Relaxed structures: Ca2Y2CAs2

The amount of Se in Ca2Y2CAs2 was varied, by putting it in place of one As atom in cells of 28 and 14 atoms. In each cell the atoms and the lattice relaxed.

Ca2Y2CAs2 (P-6m2), relaxed in PBE (SIESTA):
{"group": "P-6m2", "cell": {"a": 4.212, "c": 11.913}, "sites": [["As", "2h", "1/3", "2/3", 0.3517], ["C", "1e", "2/3", "1/3", 0], ["Ca", "2i", "2/3", "1/3", 0.2147], ["Y", "1c", "1/3", "2/3", 0], ["Y", "1f", "2/3", "1/3", 0.5]]}

Se substituting for As in Ca2Y2CAs2 (P-6m2), 12.5% Se, relaxed in r2SCAN (VASP):
{"group": "P3m1", "cell": {"a": 8.373, "c": 11.962}, "sites": [["As", "1a", 0, 0, 0.6434], ["As", "3d", 0, 0.5, 0.3524], ["As", "3d", 0.0014, 0.5007, 0.649], ["C", "1c", "2/3", "1/3", 0.9994], ["C", "3d", 0.1664, 0.3328, 0.0019], ["Ca", "1c", "2/3", "1/3", 0.2143], ["Ca", "1c", "2/3", "1/3", 0.7848], ["Ca", "3d", 0.1659, 0.3318, 0.7858], ["Ca", "3d", 0.169, 0.3381, 0.2133], ["Se", "1a", 0, 0, 0.3477], ["Y", "1a", 0, 0, 0.9968], ["Y", "1c", "2/3", "1/3", 0.5003], ["Y", "3d", 0.1697, 0.3393, 0.503], ["Y", "3d", 0.5004, 0.0008, 0.9991]]}

Se substituting for As in Ca2Y2CAs2 (P-6m2), 12.5% Se, relaxed in PBEsol (VASP):
{"group": "P3m1", "cell": {"a": 8.285, "c": 11.854}, "sites": [["As", "1a", 0, 0, 0.6454], ["As", "3d", 0.0005, 0.5003, 0.3527], ["As", "3d", 0.0008, 0.5004, 0.6472], ["C", "1c", "2/3", "1/3", 0.9998], ["C", "3d", 0.1663, 0.3327, 0.0018], ["Ca", "1c", "2/3", "1/3", 0.2139], ["Ca", "1c", "2/3", "1/3", 0.7857], ["Ca", "3d", 0.1672, 0.3345, 0.7863], ["Ca", "3d", 0.1678, 0.3356, 0.2125], ["Se", "1a", 0, 0, 0.3517], ["Y", "1a", 0, 0, 0.9931], ["Y", "1c", "2/3", "1/3", 0.4999], ["Y", "3d", 0.169, 0.3381, 0.5027], ["Y", "3d", 0.5004, 0.0008, 0.0002]]}

Se substituting for As in Ca2Y2CAs2 (P-6m2), 12.5% Se, relaxed in PBE (SIESTA):
{"group": "P3m1", "cell": {"a": 8.387, "c": 12.026}, "sites": [["As", "1a", 0, 0, 0.6433], ["As", "3d", 0.0013, 0.5006, 0.648], ["As", "3d", 0.5, 0, 0.3532], ["C", "1c", "2/3", "1/3", 0.9994], ["C", "3d", 0.1664, 0.3329, 0.002], ["Ca", "1c", "2/3", "1/3", 0.2132], ["Ca", "1c", "2/3", "1/3", 0.7859], ["Ca", "3d", 0.1662, 0.3323, 0.7869], ["Ca", "3d", 0.1691, 0.3382, 0.2122], ["Se", "1a", 0, 0, 0.3486], ["Y", "1a", 0, 0, 0.9966], ["Y", "1c", "2/3", "1/3", 0.5001], ["Y", "3d", 0.1694, 0.3387, 0.5029], ["Y", "3d", 0.5004, 0.0009, 0.9992]]}

Se substituting for As in Ca2Y2CAs2 (P-6m2), 25% Se, relaxed in r2SCAN (VASP):
14
Lattice="4.1702 0 0 -2.0851 3.6115 0 0 0 24.1117" pbc="T T T"
C 2.085 1.204 0.02
Ca 2.085 1.204 2.477
Se 0 2.408 4.237
Y 2.085 1.204 6.146
As 0 2.408 7.814
Ca 2.085 1.204 9.548
C 2.085 1.204 12.084
Y 0 2.408 12.125
Ca 2.085 1.204 14.677
As 0 2.408 16.308
Y 2.085 1.204 18.064
As 0 2.408 19.851
Ca 2.085 1.204 21.447
Y 0 2.408 23.983

Se substituting for As in Ca2Y2CAs2 (P-6m2), 25% Se, relaxed in PBEsol (VASP):
14
Lattice="4.1248 0 0 -2.0624 3.5722 0 0 0 23.8819" pbc="T T T"
C 2.062 1.191 0.044
Ca 2.062 1.191 2.459
Se 0 2.381 4.203
Y 2.062 1.191 6.071
As 0 2.381 7.726
Ca 2.062 1.191 9.456
C 2.062 1.191 11.961
Y 0 2.381 12.003
Ca 2.062 1.191 14.526
As 0 2.381 16.168
Y 2.062 1.191 17.895
As 0 2.381 19.655
Ca 2.062 1.191 21.256
Y 0 2.381 23.75

Se substituting for As in Ca2Y2CAs2 (P-6m2), 25% Se, relaxed in PBE (SIESTA):
14
Lattice="4.1748 0 0 -2.0874 3.6155 0 0 0 24.2697" pbc="T T T"
C 2.087 1.205 0.045
Ca 2.087 1.205 2.484
Se 0 2.41 4.261
Y 2.087 1.205 6.185
As 0 2.41 7.853
Ca 2.087 1.205 9.628
C 2.087 1.205 12.154
Y 0 2.41 12.206
Ca 2.087 1.205 14.762
As 0 2.41 16.427
Y 2.087 1.205 18.181
As 0 2.41 19.967
Ca 2.087 1.205 21.596
Y 0 2.41 24.14
